Relaxed structures from a DFT study of MoBr2 adsorbed on Mo(321)

They can include metastable forms and reference structures, such as a clean host or a free molecule. Learned potentials proposed many of the starting structures, and made any amorphous part.

A slab (Br2Mo67), relaxed in rev-vdW-DF2 with the first 30 atoms held:
69
Lattice="9.9571 0 0 -1.9914 11.1768 0 0 0 25" pbc="T T F"
Mo 0 0 6
Mo 7.966 1.863 6
Mo 5.974 3.726 6
Mo 3.983 5.588 6
Mo 1.991 7.451 6
Mo 0 9.314 6
Mo 2.987 0.532 6.841
Mo 0.996 2.395 6.841
Mo 8.961 4.258 6.841
Mo 6.97 6.121 6.841
Mo 4.978 7.983 6.841
Mo 2.987 9.846 6.841
Mo 5.974 1.065 7.683
Mo 3.983 2.927 7.683
Mo 1.991 4.79 7.683
Mo 0 6.653 7.683
Mo 7.966 8.516 7.683
Mo 5.974 10.379 7.683
Mo 8.961 1.597 8.525
Mo 6.97 3.46 8.525
Mo 4.978 5.322 8.525
Mo 2.987 7.185 8.525
Mo 0.996 9.048 8.525
Mo -0.996 10.911 8.525
Mo 3.983 0.266 9.366
Mo 1.991 2.129 9.366
Mo 0 3.992 9.366
Mo 7.966 5.854 9.366
Mo 5.974 7.717 9.366
Mo 3.983 9.58 9.366
Mo 6.979 0.799 10.224
Mo 5 2.66 10.224
Mo 3.011 4.522 10.219
Mo 1.019 6.382 10.218
Mo -0.973 8.236 10.212
Mo 6.978 10.105 10.184
Mo 0.037 1.312 11.056
Mo 8.01 3.168 11.065
Mo 6.013 5.035 11.069
Mo 4.028 6.893 11.075
Mo 2.027 8.768 11.079
Mo 0.051 10.608 11.05
Mo 3.028 1.834 11.91
Mo 1.035 3.709 11.9
Mo -0.958 5.57 11.919
Mo 7.003 7.435 11.913
Mo 4.989 9.309 11.855
Mo 3.036 11.172 11.918
Mo 7.962 9.845 12.693
Mo 7.96 0.514 12.759
Mo 5.982 2.423 12.792
Mo 4.008 4.23 12.778
Mo 2.019 6.104 12.773
Mo 0.051 7.953 12.822
Mo 0.956 1.065 13.477
Mo 8.93 2.947 13.487
Mo 6.937 4.8 13.493
Mo 4.987 6.678 13.492
Mo 3.034 8.514 13.468
Mo 1.002 10.36 13.557
Mo 1.943 3.43 14.216
Mo -0.027 5.272 14.248
Mo 4.022 10.879 14.217
Mo 3.911 1.59 14.263
Mo 8.011 7.15 14.309
Mo 6.033 9.068 14.292
Mo -1.116 9.635 14.94
Br 0.902 11.014 16.22
Br 7.188 8.285 16.611

A slab (Br2Mo67), relaxed in rev-vdW-DF2 with the first 30 atoms held:
69
Lattice="9.9571 0 0 -1.9914 11.1768 0 0 0 25" pbc="T T F"
Mo 0 0 6
Mo 7.966 1.863 6
Mo 5.974 3.726 6
Mo 3.983 5.588 6
Mo 1.991 7.451 6
Mo 0 9.314 6
Mo 2.987 0.532 6.841
Mo 0.996 2.395 6.841
Mo 8.961 4.258 6.841
Mo 6.97 6.121 6.841
Mo 4.978 7.983 6.841
Mo 2.987 9.846 6.841
Mo 5.974 1.065 7.683
Mo 3.983 2.927 7.683
Mo 1.991 4.79 7.683
Mo 0 6.653 7.683
Mo 7.966 8.516 7.683
Mo 5.974 10.379 7.683
Mo 8.961 1.597 8.525
Mo 6.97 3.46 8.525
Mo 4.978 5.322 8.525
Mo 2.987 7.185 8.525
Mo 0.996 9.048 8.525
Mo -0.996 10.911 8.525
Mo 3.983 0.266 9.366
Mo 1.991 2.129 9.366
Mo 0 3.992 9.366
Mo 7.966 5.854 9.366
Mo 5.974 7.717 9.366
Mo 3.983 9.58 9.366
Mo 6.991 0.791 10.21
Mo 4.985 2.659 10.173
Mo 2.991 4.519 10.232
Mo 1.01 6.387 10.219
Mo -0.976 8.255 10.218
Mo 6.988 10.106 10.222
Mo 0.047 1.311 11.077
Mo 8.007 3.177 11.055
Mo 5.999 5.036 11.051
Mo 4.03 6.898 11.063
Mo 2.03 8.761 11.072
Mo 0.038 10.618 11.071
Mo 4.995 0 11.875
Mo 3.016 1.855 11.886
Mo 1.027 3.728 11.916
Mo -0.983 5.584 11.863
Mo 7.004 7.431 11.907
Mo 5.006 9.302 11.926
Mo 5.969 2.405 12.705
Mo 8.003 0.498 12.787
Mo 3.966 4.246 12.765
Mo 1.981 6.132 12.769
Mo 0.01 7.949 12.771
Mo 7.972 9.816 12.782
Mo 1.006 1.08 13.485
Mo 8.928 2.925 13.519
Mo 6.962 4.804 13.523
Mo 4.96 6.688 13.486
Mo 2.954 8.534 13.454
Mo 1.001 10.407 13.485
Mo 7.966 7.122 14.249
Mo 3.979 1.599 14.261
Mo 2.007 3.393 14.279
Mo -0.03 5.337 14.309
Mo 5.965 8.97 14.298
Mo 4.04 11.017 14.317
Mo 6.883 2.265 14.918
Br 1.225 4.603 16.458
Br 5.105 10.037 16.508

A slab (Br2Mo67), relaxed in rev-vdW-DF2 with the first 30 atoms held:
69
Lattice="9.9571 0 0 -1.9914 11.1768 0 0 0 25" pbc="T T F"
Mo 0 0 6
Mo 7.966 1.863 6
Mo 5.974 3.726 6
Mo 3.983 5.588 6
Mo 1.991 7.451 6
Mo 0 9.314 6
Mo 2.987 0.532 6.841
Mo 0.996 2.395 6.841
Mo 8.961 4.258 6.841
Mo 6.97 6.121 6.841
Mo 4.978 7.983 6.841
Mo 2.987 9.846 6.841
Mo 5.974 1.065 7.683
Mo 3.983 2.927 7.683
Mo 1.991 4.79 7.683
Mo 0 6.653 7.683
Mo 7.966 8.516 7.683
Mo 5.974 10.379 7.683
Mo 8.961 1.597 8.525
Mo 6.97 3.46 8.525
Mo 4.978 5.322 8.525
Mo 2.987 7.185 8.525
Mo 0.996 9.048 8.525
Mo -0.996 10.911 8.525
Mo 3.983 0.266 9.366
Mo 1.991 2.129 9.366
Mo 0 3.992 9.366
Mo 7.966 5.854 9.366
Mo 5.974 7.717 9.366
Mo 3.983 9.58 9.366
Mo 6.992 0.792 10.219
Mo 5.003 2.651 10.218
Mo 3.005 4.518 10.215
Mo 1.002 6.376 10.177
Mo -0.984 8.25 10.229
Mo 6.993 10.114 10.217
Mo 0.043 1.306 11.07
Mo 8.007 3.171 11.077
Mo 6.01 5.032 11.071
Mo 4.023 6.901 11.068
Mo 2.03 8.756 11.052
Mo 0.051 10.628 11.067
Mo 3.028 1.848 11.914
Mo 1.026 3.711 11.915
Mo -0.986 5.583 11.861
Mo 7.013 7.428 11.896
Mo 5.024 9.284 11.918
Mo 3.029 11.146 11.919
Mo 1.983 6.127 12.706
Mo 0.002 7.979 12.725
Mo 7.982 0.523 12.774
Mo 6 2.375 12.771
Mo 4.028 4.223 12.819
Mo 7.969 9.856 12.783
Mo 0.961 1.07 13.486
Mo 8.962 2.974 13.487
Mo 6.983 4.793 13.488
Mo 4.966 6.645 13.537
Mo 0.965 10.406 13.473
Mo 2.972 8.512 13.583
Mo 3.95 1.585 14.247
Mo 7.971 7.138 14.217
Mo 5.988 9.032 14.234
Mo 3.98 10.895 14.232
Mo 2.044 3.417 14.3
Mo -0.005 5.368 14.287
Mo 2.849 6.004 14.943
Br 2.381 8.278 16.172
Br 1.191 4.511 16.568
